Relaxed structures from a DFT study of interstitial H near the interface of monoclinic HfO2(001) on amorphous SiO2

They can include metastable forms and reference structures, such as a clean host or a free molecule. Learned potentials proposed many of the starting structures, and made any amorphous part.

A periodic cell (HHf50O178Si39, charge +1), relaxed in r2SCAN:
268
Lattice="11.4649 0 0 0.1224 11.5557 0 0 0 26.6217" pbc="T T T"
O 0.53 4.073 0.041
O 10.481 1.833 0.097
O 2.875 8.632 0.087
O 7.932 8.834 0.113
O 3.438 11.31 0.085
O 1.166 6.727 0.193
O 6.138 4.152 0.294
O 2.773 2.285 0.504
O 9.642 5.287 0.531
O 0.583 9.305 0.5
O 7.441 0.248 0.617
Hf 5.669 11.393 0.675
O 5.457 7.004 0.751
Hf 3.545 6.771 0.935
Hf 9.992 9.008 0.967
Hf 0.773 2.225 1.208
Hf 7.749 4.485 1.228
Hf 9.116 0.777 1.389
Hf 4.713 3.181 1.369
Hf 2.399 10.087 1.541
Hf 0.13 5.576 1.569
O 3.604 4.891 1.748
Hf 6.82 7.982 1.673
O 1.185 0.304 1.772
O 8.298 2.68 1.804
O 5.853 9.722 1.895
O 10.63 7.348 2.002
O 5.466 1.442 2.358
O 10.125 10.683 2.398
O 0.907 3.765 2.534
O 7.745 6.156 2.46
O 3.287 8.345 2.572
O 10.809 1.739 2.735
O 8.611 8.66 2.724
O 6.289 4.017 2.817
O 1.67 6.265 2.82
O 3.851 10.955 2.775
O 3.532 2.84 3.22
O 10.325 5.106 3.23
O 8.132 0.546 3.28
O 1.238 9.722 3.265
O 5.883 7.569 3.497
Hf 0.328 11.545 3.64
Hf 7.137 2.285 3.669
Hf 2.618 4.609 3.684
Hf 9.493 6.959 3.701
Hf 4.832 9.338 3.743
Hf 3.971 1.044 4.013
Hf 10.859 3.344 4.138
Hf 1.771 7.923 4.122
Hf 8.663 10.293 4.088
Hf 6.314 5.678 4.163
O 1.934 0.765 4.409
O 8.853 3.023 4.503
O 4.317 5.381 4.479
O 6.653 10.01 4.466
O 11.226 7.545 4.567
O 5.862 1.297 5.03
O 10.543 10.534 5.046
O 1.304 3.623 5.093
O 8.217 5.914 5.118
O 3.651 8.229 5.178
O 11.147 1.453 5.334
O 6.596 3.764 5.379
O 2.06 6.067 5.416
O 8.944 8.371 5.378
O 4.369 10.708 5.353
O 3.591 2.039 5.889
O 1.363 8.972 5.917
O 8.277 11.287 5.93
O 10.495 4.375 5.958
O 5.956 6.578 6.062
Hf 1.592 1.717 6.267
Hf 8.48 4.037 6.327
Hf 10.851 8.611 6.332
Hf 6.278 10.943 6.291
Hf 3.927 6.344 6.374
Hf 9.905 0.401 6.697
Hf 5.317 2.725 6.694
Hf 3.109 9.633 6.749
Hf 0.769 5.056 6.767
Hf 7.703 7.33 6.781
O 8.983 2.225 7.136
O 4.361 4.511 7.13
O 6.71 9.103 7.122
O 2.155 11.434 7.061
O 11.319 6.849 7.24
O 10.882 10.265 7.648
O 6.212 1.036 7.656
O 1.648 3.345 7.699
O 8.58 5.638 7.774
O 4.013 7.931 7.818
O 0.107 1.274 7.947
O 4.783 10.5 7.941
O 7.023 3.606 7.984
O 2.443 5.913 8.039
O 9.348 8.18 8.036
O 8.827 0.069 8.52
O 4.246 2.391 8.513
O 1.995 9.264 8.506
O 11.161 4.699 8.63
O 6.654 7.005 8.705
Hf 7.916 1.854 8.894
Hf 3.296 4.171 8.928
Hf 5.674 8.784 8.948
Hf 1.088 11.088 8.874
Hf 10.249 6.509 9.065
Hf 4.703 0.584 9.275
Hf 9.376 9.82 9.346
Hf 0.148 2.873 9.35
Hf 7.148 5.174 9.402
Hf 2.498 7.535 9.473
O 2.711 0.188 9.719
O 7.389 9.522 9.732
O 5.114 4.805 9.829
O 9.642 2.425 9.884
O 0.543 7.091 9.944
O 6.583 0.821 10.246
O 11.25 10.109 10.211
O 2.017 3.128 10.285
O 8.988 5.365 10.404
O 0.451 0.978 10.532
O 7.343 3.275 10.533
O 4.409 7.684 10.534
O 5.131 10.227 10.511
O 2.826 5.54 10.608
O 9.688 7.919 10.724
O 4.314 1.617 11.069
O 2.104 8.919 11.088
O 8.954 10.952 11.132
O 11.278 3.851 11.28
Hf 2.291 1.24 11.508
Hf 4.766 5.799 11.533
O 6.743 6.073 11.511
Hf 9.22 3.615 11.604
Hf 7.062 10.441 11.605
Hf 0.098 8.308 11.698
Hf 10.606 0.001 11.825
Hf 6.138 2.176 11.781
Hf 3.798 9.592 11.876
Hf 1.559 4.587 11.994
Hf 8.435 7.017 12.361
O 7.513 8.729 12.361
O 3.054 11.233 12.447
O 4.992 3.808 12.501
O 1.526 7.006 12.551
O 10.966 9.865 12.723
O 9.627 1.658 12.807
O 2.534 2.924 12.839
O 7.199 0.668 12.879
O 7.603 3.078 13.046
O 0.687 0.657 13.127
O 9.418 4.923 13.101
O 5.469 10.467 13.104
O 3.422 5.6 13.238
O 10.507 7.092 13.154
O 3.905 8.087 13.413
O 4.737 1.538 13.643
Si 3.998 3.035 13.555
Si 8.234 1.708 13.659
O 0.573 4.898 13.657
Si 2.637 6.933 13.685
Si 10.631 5.618 13.943
H 4.43 8.339 14.19
O 8.091 6.934 14.338
O 1.542 9.793 14.288
Si 5.141 11.548 14.271
Si 0.821 11.293 14.454
O 3.86 3.559 15.027
O 3.959 10.873 15.119
O 10.777 11.084 15.064
O 2.153 7.358 15.167
O 8.177 1.677 15.279
O 6.129 0.225 15.402
O 10.445 5.428 15.539
O 8.884 9.185 15.5
Si 1.494 8.796 15.588
O 1.576 0.419 15.657
Si 8.215 7.703 15.736
O 11.406 8.677 15.968
Si 10.266 9.846 15.996
Si 6.865 1.382 16.246
Si 2.895 11.086 16.314
O 5.955 2.73 16.402
O 6.738 7.858 16.364
Si 4.57 3.589 16.473
O 2.35 9.594 16.722
O 4.756 5.163 16.765
O 9.044 6.968 16.947
Si 10.265 5.915 17.074
O 3.487 2.961 17.48
O 10.124 10.396 17.488
O 3.425 0.311 17.551
O 0.164 6.628 17.575
O 4.568 7.715 17.628
O 7.176 0.793 17.715
Si 6.085 8.315 17.764
O 6.332 9.899 17.847
Si 4.196 6.155 17.926
O 2.618 6.001 18.117
O 10.006 4.753 18.214
Si 3.061 1.682 18.358
O 1.485 1.667 18.675
Si 7.006 11.085 18.725
Si 1.211 6.403 18.78
Si 10.024 10.608 19.076
O 4.979 5.667 19.249
O 6.663 7.684 19.153
O 8.432 10.704 19.412
O 10.71 0.388 19.463
O 1.369 7.755 19.631
O 3.965 1.748 19.675
Si 10.707 4.416 19.676
O 0.651 5.218 19.722
Si 0.365 1.483 19.84
O 11.015 2.862 19.933
O 10.744 9.383 19.863
O 5.89 11.366 19.855
Si 6.151 6.433 20.048
O 7.391 5.456 20.319
O 1.791 10.18 20.446
Si 0.722 8.951 20.478
Si 4.797 0.799 20.679
O 9.801 4.872 20.938
O 1.158 1.048 21.208
O 5.842 1.718 21.485
O 5.475 6.829 21.478
O 3.651 0.032 21.565
Si 8.33 5.013 21.56
Si 2.168 11.28 21.592
O 5.224 4.196 21.966
O 0.532 8.509 22.031
O 7.751 3.59 22.144
Si 6.246 3 22.358
Si 5.032 5.699 22.553
O 8.292 6.182 22.706
O 1.685 10.636 23.024
O 3.537 5.824 23.091
Si 0.732 9.343 23.402
O 6.048 2.466 23.886
O 5.989 5.815 23.855
Si 7.381 6.587 24.002
O 10.758 9.796 23.962
O 10.112 0.69 24.325
O 1.696 4.68 24.346
O 7.104 8.15 24.263
O 11.232 2.972 24.404
Si 3.21 5.165 24.544
O 8.26 10.405 24.502
O 3.52 1.414 24.576
O 1.336 8.407 24.579
O 10.693 5.486 24.751
Si 9.79 10.757 24.802
Si 4.798 2.417 24.886
O 4.125 3.875 24.925
Si 0.323 4.348 25.051
Si 11.08 1.601 25.196
O 8.125 6.006 25.329
Si 7.26 9.4 25.296
O 1.113 1.057 25.669
O 3.446 6.21 25.699
O 5.924 10.178 25.722
Si 9.675 6.199 25.777
Si 2.75 1.079 25.966
O 10.128 7.711 26.003
Si 1.376 8.21 26.177
O 5.208 1.815 26.359
O 9.96 10.762 26.423

A periodic cell (HHf50O178Si39, charge -1), relaxed in r2SCAN:
268
Lattice="11.4649 0 0 0.1224 11.5557 0 0 0 26.6217" pbc="T T T"
O 0.52 4.062 0.046
O 10.494 1.81 0.091
O 2.874 8.629 0.087
O 7.931 8.823 0.106
O 3.451 11.304 0.082
O 1.166 6.713 0.198
O 6.15 4.155 0.287
O 2.774 2.279 0.503
O 9.639 5.283 0.518
O 0.582 9.293 0.511
O 7.45 0.233 0.614
Hf 5.673 11.392 0.7
O 5.447 7.001 0.756
Hf 3.537 6.767 0.961
Hf 9.989 9.001 0.977
Hf 0.777 2.216 1.218
Hf 7.756 4.478 1.233
Hf 9.12 0.772 1.398
Hf 4.731 3.183 1.387
Hf 0.131 5.567 1.584
Hf 2.406 10.083 1.552
O 3.605 4.879 1.734
Hf 6.82 7.971 1.679
O 1.188 0.295 1.761
O 8.308 2.672 1.789
O 5.857 9.715 1.884
O 10.629 7.339 1.991
O 5.476 1.429 2.354
O 7.746 6.151 2.448
O 10.131 10.674 2.389
O 0.918 3.756 2.534
O 3.292 8.34 2.562
O 10.813 1.732 2.728
O 8.614 8.655 2.719
O 6.294 4.005 2.806
O 1.682 6.262 2.811
O 3.864 10.954 2.766
O 3.561 2.847 3.233
O 10.332 5.104 3.223
O 8.145 0.547 3.276
O 1.255 9.726 3.275
O 5.897 7.574 3.496
Hf 7.145 2.284 3.684
Hf 2.626 4.609 3.701
Hf 9.497 6.961 3.714
Hf 0.335 11.548 3.654
Hf 4.839 9.34 3.753
Hf 3.976 1.04 4.03
Hf 1.777 7.918 4.139
Hf 8.669 10.29 4.101
Hf 10.871 3.339 4.152
Hf 6.322 5.675 4.171
O 1.938 0.783 4.385
O 6.656 10.022 4.448
O 8.862 3.027 4.483
O 4.324 5.398 4.451
O 11.23 7.548 4.557
O 5.872 1.305 5.025
O 10.556 10.541 5.039
O 1.323 3.623 5.087
O 8.226 5.922 5.093
O 3.654 8.24 5.155
O 11.154 1.458 5.325
O 4.375 10.713 5.347
O 6.605 3.77 5.362
O 2.071 6.07 5.409
O 8.957 8.384 5.371
O 3.599 2.004 5.904
O 10.509 4.371 5.943
O 1.371 8.939 5.936
O 8.283 11.289 5.917
O 5.963 6.572 6.05
Hf 1.595 1.712 6.287
Hf 8.488 4.038 6.33
Hf 6.282 10.949 6.304
Hf 3.931 6.35 6.388
Hf 10.854 8.607 6.356
Hf 9.907 0.403 6.714
Hf 5.32 2.733 6.714
Hf 0.787 5.047 6.786
Hf 7.698 7.352 6.791
Hf 3.115 9.634 6.762
O 2.115 11.411 7.012
O 8.977 2.221 7.114
O 4.338 4.501 7.085
O 6.724 9.13 7.098
O 11.334 6.846 7.23
O 10.888 10.263 7.64
O 6.217 1.024 7.656
O 1.661 3.328 7.687
O 8.584 5.645 7.723
O 4.015 7.942 7.761
O 0.097 1.272 7.937
O 4.778 10.507 7.938
O 7.032 3.606 7.954
O 9.368 8.182 8.046
O 2.453 5.903 8.053
O 8.824 0.067 8.513
O 4.311 2.427 8.534
O 11.168 4.692 8.592
O 2.036 9.295 8.555
O 6.701 7.052 8.665
Hf 7.9 1.862 8.907
Hf 1.092 11.106 8.889
Hf 3.329 4.19 8.972
Hf 5.671 8.823 8.981
Hf 10.258 6.503 9.074
Hf 4.706 0.575 9.309
Hf 0.149 2.874 9.355
Hf 7.156 5.203 9.369
Hf 9.386 9.831 9.381
Hf 2.517 7.545 9.505
O 2.696 0.323 9.596
O 5.136 4.902 9.732
O 7.406 9.532 9.744
O 9.623 2.419 9.845
O 0.54 7.057 9.957
O 11.274 10.121 10.204
O 6.592 0.866 10.273
O 2 3.177 10.27
O 9.016 5.328 10.303
O 4.47 7.721 10.354
O 7.321 3.318 10.515
O 0.449 0.987 10.551
O 5.151 10.235 10.552
O 2.88 5.551 10.667
O 9.703 7.892 10.772
O 4.3 1.643 11.053
O 8.971 10.968 11.141
O 11.223 3.85 11.214
O 2.129 8.7 11.209
O 6.809 6.145 11.422
Hf 2.317 1.215 11.518
Hf 4.816 5.915 11.515
Hf 9.188 3.623 11.562
Hf 7.03 10.514 11.618
Hf 6.086 2.239 11.823
Hf 0.147 8.188 11.771
Hf 10.759 11.52 11.85
Hf 1.494 4.547 12.019
Hf 3.862 9.405 12.1
O 2.897 11.082 12.208
Hf 8.408 7.089 12.4
O 7.458 8.795 12.418
O 5.002 3.999 12.456
O 1.477 6.699 12.615
O 10.973 9.791 12.688
O 9.639 1.702 12.784
O 2.525 2.876 12.813
O 7.235 0.72 12.873
O 4.064 7.305 12.879
O 7.605 3.124 13.043
O 9.296 5.01 13.009
O 5.425 10.763 13.029
O 0.623 0.686 13.216
O 10.508 7.075 13.255
O 3.124 5.103 13.523
O 4.858 1.835 13.55
Si 8.252 1.756 13.64
Si 3.888 3.418 13.562
O 0.359 4.646 13.631
Si 2.745 6.696 13.628
Si 10.54 5.54 13.927
H 3.78 9.296 13.918
Si 4.984 0.294 14.188
O 1.505 9.898 14.258
O 8.034 6.898 14.371
Si 0.726 11.324 14.533
O 3.618 0.028 14.961
O 2.334 7.405 15.031
O 10.673 10.989 15.061
O 3.843 3.387 15.155
O 8.182 1.72 15.269
O 6.061 0.328 15.397
O 10.332 5.303 15.526
Si 1.74 8.86 15.478
O 9.06 8.968 15.604
Si 8.215 7.59 15.797
O 1.321 0.385 15.874
O 0.228 8.718 16.078
Si 10.403 9.722 16.051
Si 6.874 1.431 16.236
Si 2.876 11.273 16.266
O 6.759 7.864 16.422
O 6.027 2.806 16.505
Si 4.606 3.604 16.533
O 2.686 9.671 16.536
O 4.752 5.207 16.729
O 8.938 6.753 17.018
Si 10.199 5.749 17.07
O 0.089 6.5 17.539
O 10.202 10.294 17.537
O 3.393 0.411 17.575
O 7.209 0.795 17.689
O 3.577 3.067 17.652
O 4.553 7.741 17.661
Si 6.068 8.336 17.782
Si 4.175 6.177 17.897
O 6.33 9.918 17.866
O 2.591 6.024 18.081
O 10.005 4.583 18.226
Si 3.077 1.754 18.426
O 1.497 1.788 18.739
Si 1.16 6.358 18.73
Si 7.029 11.107 18.707
Si 10.05 10.601 19.093
O 4.946 5.67 19.23
O 6.63 7.708 19.189
O 10.756 0.385 19.441
O 8.456 10.733 19.403
O 1.264 7.719 19.578
Si 10.707 4.357 19.702
O 0.648 5.165 19.701
O 3.941 1.734 19.775
Si 0.39 1.475 19.881
O 5.929 11.397 19.856
Si 6.114 6.433 20.037
O 10.719 9.411 19.976
O 11.009 2.826 20.089
O 7.354 5.448 20.309
Si 0.708 8.907 20.493
O 1.819 10.101 20.456
Si 4.814 0.77 20.715
O 9.781 4.893 20.923
O 1.196 0.976 21.22
Si 8.309 5.022 21.542
O 5.44 6.809 21.476
O 5.843 1.684 21.552
Si 2.203 11.206 21.595
O 3.811 11.5 21.582
O 5.21 4.176 21.979
O 0.562 8.438 22.044
O 7.744 3.596 22.139
Si 6.247 2.994 22.381
Si 5.018 5.682 22.558
O 8.272 6.197 22.682
O 1.711 10.574 23.028
O 3.527 5.811 23.104
Si 0.741 9.295 23.405
O 5.987 5.811 23.849
O 6.073 2.492 23.921
O 10.763 9.774 23.933
Si 7.374 6.594 23.992
O 10.133 0.667 24.314
O 7.087 8.155 24.259
O 11.231 2.959 24.407
O 1.697 4.663 24.36
O 8.271 10.389 24.49
O 3.541 1.417 24.583
Si 3.206 5.165 24.566
O 1.328 8.372 24.593
O 10.695 5.477 24.746
Si 9.803 10.734 24.792
Si 4.811 2.425 24.909
O 4.128 3.879 24.937
Si 0.319 4.335 25.06
Si 11.093 1.581 25.194
O 8.134 6.011 25.304
Si 7.26 9.402 25.299
O 1.13 1.039 25.645
O 3.442 6.218 25.707
O 5.931 10.192 25.717
Si 9.679 6.2 25.771
Si 2.761 1.073 25.969
O 10.133 7.71 25.992
Si 1.375 8.197 26.194
O 5.218 1.82 26.375
O 9.973 10.739 26.408

A periodic cell (HHf50O178Si39, charge +1), relaxed in r2SCAN:
268
Lattice="11.4649 0 0 0.1224 11.5557 0 0 0 26.6217" pbc="T T T"
O 0.536 4.08 0.047
O 10.491 1.839 0.102
O 2.885 8.643 0.089
O 7.941 8.844 0.114
O 3.447 11.319 0.09
O 1.178 6.732 0.205
O 6.144 4.16 0.298
O 2.781 2.294 0.511
O 9.65 5.294 0.537
O 0.591 9.311 0.511
O 7.452 0.257 0.621
Hf 5.679 11.405 0.677
O 5.468 7.011 0.751
Hf 3.556 6.781 0.938
Hf 9.999 9.017 0.973
Hf 0.781 2.233 1.215
Hf 7.755 4.494 1.231
Hf 9.125 0.787 1.397
Hf 4.721 3.191 1.377
Hf 2.408 10.098 1.545
Hf 0.136 5.583 1.576
Hf 6.828 7.993 1.673
O 1.191 0.314 1.78
O 8.307 2.691 1.808
O 3.61 4.902 1.752
O 5.855 9.731 1.891
O 10.639 7.357 2.007
O 5.474 1.452 2.364
O 10.134 10.692 2.409
O 0.915 3.774 2.54
O 7.752 6.167 2.46
O 3.292 8.356 2.568
O 10.816 1.749 2.742
O 8.618 8.672 2.725
O 6.297 4.026 2.82
O 1.674 6.275 2.827
O 3.857 10.969 2.78
O 3.541 2.853 3.23
O 10.331 5.116 3.234
O 8.142 0.558 3.284
O 1.248 9.736 3.276
O 5.892 7.582 3.496
Hf 0.216 0.002 3.652
Hf 7.145 2.295 3.675
Hf 2.623 4.62 3.689
Hf 9.5 6.97 3.704
Hf 4.839 9.351 3.741
Hf 3.977 1.056 4.021
Hf 10.863 3.354 4.146
Hf 1.776 7.934 4.123
Hf 8.675 10.305 4.094
Hf 6.323 5.69 4.162
O 1.94 0.785 4.415
O 8.858 3.033 4.511
O 4.325 5.391 4.477
O 6.662 10.031 4.46
O 11.231 7.556 4.574
O 5.868 1.314 5.036
O 1.311 3.634 5.101
O 8.223 5.927 5.116
O 10.557 10.545 5.066
O 3.651 8.246 5.162
O 11.152 1.467 5.346
O 6.603 3.781 5.386
O 2.066 6.077 5.42
O 8.952 8.388 5.375
O 4.376 10.722 5.352
O 3.598 2.046 5.908
O 1.369 8.974 5.928
O 8.288 11.31 5.929
O 10.501 4.389 5.959
O 5.961 6.596 6.053
Hf 1.597 1.735 6.28
Hf 8.486 4.054 6.336
Hf 10.856 8.623 6.338
Hf 6.288 10.965 6.287
Hf 3.935 6.356 6.367
Hf 9.914 0.413 6.715
Hf 5.323 2.748 6.706
Hf 3.115 9.651 6.737
Hf 0.777 5.062 6.772
Hf 7.704 7.35 6.774
O 4.372 4.533 7.142
O 6.724 9.13 7.108
O 2.141 11.441 7.054
O 8.994 2.241 7.152
O 11.324 6.859 7.243
O 6.222 1.052 7.661
O 1.653 3.359 7.711
O 10.895 10.27 7.687
O 8.581 5.66 7.766
O 4.012 7.956 7.773
O 4.789 10.521 7.937
O 0.11 1.285 7.963
O 7.026 3.627 7.993
O 2.45 5.922 8.046
O 9.353 8.203 8.033
O 8.827 0.069 8.523
O 4.282 2.427 8.542
O 2.011 9.29 8.519
O 11.142 4.704 8.62
O 6.667 7.035 8.684
Hf 7.92 1.867 8.902
Hf 5.682 8.811 8.938
Hf 1.1 11.101 8.879
Hf 3.326 4.204 8.967
Hf 10.219 6.51 9.042
Hf 4.719 0.597 9.272
Hf 0.165 2.901 9.36
Hf 7.096 5.204 9.415
Hf 2.526 7.543 9.435
Hf 9.399 9.827 9.369
O 2.715 0.243 9.673
O 7.415 9.521 9.749
O 9.647 2.389 9.92
O 5.099 4.889 9.866
O 0.537 7.09 9.933
O 6.592 0.838 10.256
O 2.023 3.167 10.299
O 11.284 10.127 10.301
O 8.953 5.382 10.393
O 4.427 7.736 10.396
O 0.463 1.008 10.548
O 7.336 3.297 10.53
O 5.151 10.225 10.519
O 2.833 5.593 10.635
O 9.709 7.903 10.708
O 4.324 1.615 11.069
O 2.105 8.848 11.117
O 8.965 11.024 11.117
O 11.252 3.875 11.254
Hf 2.346 1.201 11.512
O 6.71 6.147 11.534
Hf 9.209 3.658 11.58
Hf 4.708 5.912 11.634
Hf 0.15 8.205 11.642
Hf 7.067 10.473 11.604
Hf 10.588 0.121 11.793
Hf 6.135 2.205 11.791
Hf 3.86 9.467 11.902
Hf 1.561 4.576 12.026
Hf 8.412 7.025 12.375
O 7.653 8.821 12.416
O 3.023 11.14 12.372
O 4.998 3.849 12.49
O 1.47 6.868 12.546
O 10.736 9.8 12.725
O 9.641 1.689 12.831
O 2.534 2.867 12.847
O 7.22 0.689 12.884
O 7.609 3.103 13.048
O 3.998 7.72 13.012
O 0.644 0.577 13.136
O 9.372 4.978 13.073
O 5.474 10.501 13.083
O 10.51 7.114 13.181
O 3.285 5.389 13.273
H 10.108 9.581 13.426
Si 3.992 3.087 13.549
O 4.788 1.589 13.605
Si 2.71 6.878 13.588
Si 8.234 1.74 13.669
O 0.486 4.794 13.652
Si 10.605 5.609 13.941
Si 5.042 0.04 14.241
O 1.517 9.782 14.241
O 8.073 6.915 14.35
Si 0.816 11.273 14.493
O 3.858 3.498 15.058
O 2.262 7.386 15.062
O 3.918 11.026 15.055
O 10.769 11.007 15.072
O 8.185 1.697 15.287
O 6.14 0.235 15.396
O 10.408 5.404 15.534
Si 1.591 8.783 15.544
O 8.992 9.108 15.469
O 1.524 0.398 15.711
Si 8.234 7.668 15.751
O 11.521 8.66 16.018
Si 10.334 9.776 16.062
Si 6.872 1.386 16.253
Si 2.921 11.12 16.307
O 5.968 2.732 16.431
O 6.783 7.884 16.397
Si 4.579 3.585 16.491
O 2.457 9.593 16.658
O 4.763 5.164 16.754
O 9.059 6.941 16.97
Si 10.27 5.873 17.078
O 3.504 2.982 17.523
O 10.137 10.334 17.533
O 3.436 0.333 17.557
O 0.183 6.57 17.556
O 4.589 7.716 17.64
O 7.195 0.789 17.717
Si 6.097 8.326 17.779
Si 4.217 6.156 17.922
O 6.328 9.914 17.863
O 2.64 6.005 18.131
O 10.012 4.719 18.226
Si 3.069 1.694 18.381
O 1.49 1.672 18.687
Si 7.011 11.093 18.737
Si 1.219 6.383 18.777
Si 10.026 10.596 19.117
O 5.011 5.66 19.238
O 6.676 7.701 19.172
O 8.435 10.71 19.43
O 10.722 0.38 19.459
O 1.339 7.745 19.618
O 3.96 1.745 19.706
Si 10.717 4.401 19.69
O 0.664 5.197 19.723
Si 0.374 1.474 19.853
O 10.735 9.383 19.926
O 5.9 11.379 19.869
O 11.019 2.848 19.965
Si 6.165 6.439 20.051
O 7.409 5.467 20.328
Si 0.725 8.932 20.499
O 1.801 10.156 20.458
Si 4.802 0.799 20.702
O 9.815 4.874 20.949
O 1.168 1.028 21.214
O 5.844 1.717 21.51
O 5.476 6.83 21.476
O 3.661 0.015 21.579
Si 8.343 5.018 21.569
Si 2.179 11.261 21.601
O 5.232 4.2 21.972
O 0.554 8.483 22.049
O 7.759 3.595 22.149
Si 6.255 3.006 22.37
Si 5.038 5.703 22.556
O 8.305 6.186 22.717
O 1.694 10.623 23.034
O 3.544 5.828 23.094
Si 0.741 9.332 23.413
O 6.062 2.483 23.901
O 5.997 5.824 23.856
Si 7.389 6.594 24.008
O 10.766 9.793 23.963
O 10.129 0.692 24.328
O 7.112 8.159 24.266
O 11.241 2.978 24.409
O 1.701 4.692 24.353
Si 3.216 5.176 24.549
O 8.272 10.413 24.503
O 3.53 1.425 24.583
O 1.34 8.4 24.592
O 10.696 5.492 24.757
Si 9.802 10.76 24.805
Si 4.806 2.43 24.895
O 4.129 3.886 24.933
Si 0.329 4.356 25.057
Si 11.091 1.607 25.201
O 8.13 6.016 25.338
Si 7.27 9.41 25.297
O 1.124 1.064 25.674
O 3.455 6.223 25.701
O 5.935 10.192 25.721
Si 9.681 6.207 25.784
Si 2.76 1.089 25.972
O 10.137 7.717 26.011
Si 1.384 8.215 26.19
O 5.215 1.826 26.367
O 9.972 10.767 26.427
